Relaxed surfaces of PtRu2 (P63/mmc)

Miller indices refer to the conventional cell with roughly a = 2.7 Å, c = 13.2 Å. A slab's termination, or an adsorbate's site, needn't be the most stable one. Unless it was free, the lattice is the bulk crystal's, which may come from another functional.

A (0001) slab with O added as an adsorbate (OPt8Ru16), relaxed in r2SCAN with the first 16 atoms held:
25
Lattice="5.4611 0 0 -2.7306 4.7295 0 0 0 25.2855" pbc="T T F"
Pt 1.365 0.788 5.985
Pt 4.096 0.788 5.985
Pt 0 3.153 5.985
Pt 2.731 3.153 5.985
Ru 0 1.576 8.247
Ru 2.731 1.576 8.247
Ru -1.365 3.941 8.247
Ru 1.365 3.941 8.247
Ru 1.365 0.788 10.254
Ru 4.096 0.788 10.254
Ru 0 3.153 10.254
Ru 2.731 3.153 10.254
Pt 0 1.576 12.531
Pt 2.731 1.576 12.531
Pt -1.365 3.941 12.531
Pt 1.365 3.941 12.531
Ru 1.34 0.773 14.826
Ru 4.122 0.773 14.826
Ru 0 3.153 14.779
Ru 2.731 3.183 14.826
Ru 2.731 1.576 16.776
Ru 0 1.475 16.859
Ru -1.453 3.992 16.859
Ru 1.453 3.992 16.859
O 0 3.153 17.953

A (0001) slab with O added as an adsorbate (OPt8Ru16), relaxed in r2SCAN with the first 16 atoms held:
25
Lattice="5.4611 0 0 -2.7306 4.7295 0 0 0 25.2855" pbc="T T F"
Pt 1.365 0.788 5.985
Pt 4.096 0.788 5.985
Pt 0 3.153 5.985
Pt 2.731 3.153 5.985
Ru 0 1.576 8.247
Ru 2.731 1.576 8.247
Ru -1.365 3.941 8.247
Ru 1.365 3.941 8.247
Ru 1.365 0.788 10.254
Ru 4.096 0.788 10.254
Ru 0 3.153 10.254
Ru 2.731 3.153 10.254
Pt 0 1.576 12.531
Pt 2.731 1.576 12.531
Pt -1.365 3.941 12.531
Pt 1.365 3.941 12.531
Ru 1.371 0.792 14.81
Ru 4.09 0.792 14.81
Ru 2.731 3.146 14.81
Ru 0 3.153 14.831
Ru 0 1.48 16.832
Ru 2.731 1.576 16.796
Ru -1.449 3.99 16.832
Ru 1.449 3.99 16.832
O 0 0 18.257

A (0001) slab with CO added as an adsorbate (COPt8Ru16), relaxed in r2SCAN with the first 16 atoms held:
26
Lattice="5.4611 0 0 -2.7306 4.7295 0 0 0 25.2855" pbc="T T F"
Pt 1.365 0.788 5.985
Pt 4.096 0.788 5.985
Pt 0 3.153 5.985
Pt 2.731 3.153 5.985
Ru 0 1.576 8.247
Ru 2.731 1.576 8.247
Ru -1.365 3.941 8.247
Ru 1.365 3.941 8.247
Ru 1.365 0.788 10.254
Ru 4.096 0.788 10.254
Ru 0 3.153 10.254
Ru 2.731 3.153 10.254
Pt 0 1.576 12.531
Pt 2.731 1.576 12.531
Pt -1.365 3.941 12.531
Pt 1.365 3.941 12.531
Ru 1.382 0.779 14.809
Ru 4.08 0.78 14.808
Ru 0 3.172 14.809
Ru 2.731 3.153 14.817
Ru 2.732 1.569 16.803
Ru -1.359 3.945 16.803
Ru 1.36 3.946 16.803
Ru 0 1.576 16.915
C -0.018 1.542 18.808
O -0.034 1.512 19.958

A (0001) slab with CO added as an adsorbate (COPt8Ru16), relaxed in r2SCAN with the first 16 atoms held:
26
Lattice="5.4611 0 0 -2.7306 4.7295 0 0 0 25.2855" pbc="T T F"
Pt 1.365 0.788 5.985
Pt 4.096 0.788 5.985
Pt 0 3.153 5.985
Pt 2.731 3.153 5.985
Ru 0 1.576 8.247
Ru 2.731 1.576 8.247
Ru -1.365 3.941 8.247
Ru 1.365 3.941 8.247
Ru 1.365 0.788 10.254
Ru 4.096 0.788 10.254
Ru 0 3.153 10.254
Ru 2.731 3.153 10.254
Pt 0 1.576 12.531
Pt 2.731 1.576 12.531
Pt -1.365 3.941 12.531
Pt 1.365 3.941 12.531
Ru 1.366 0.801 14.811
Ru 4.096 0.788 14.795
Ru 0.012 3.147 14.811
Ru 2.72 3.147 14.811
Ru -1.366 3.942 16.788
Ru 0.049 1.604 16.86
Ru 2.681 1.605 16.859
Ru 1.366 3.884 16.859
C 4.098 0.791 18.212
O 4.095 0.787 19.398
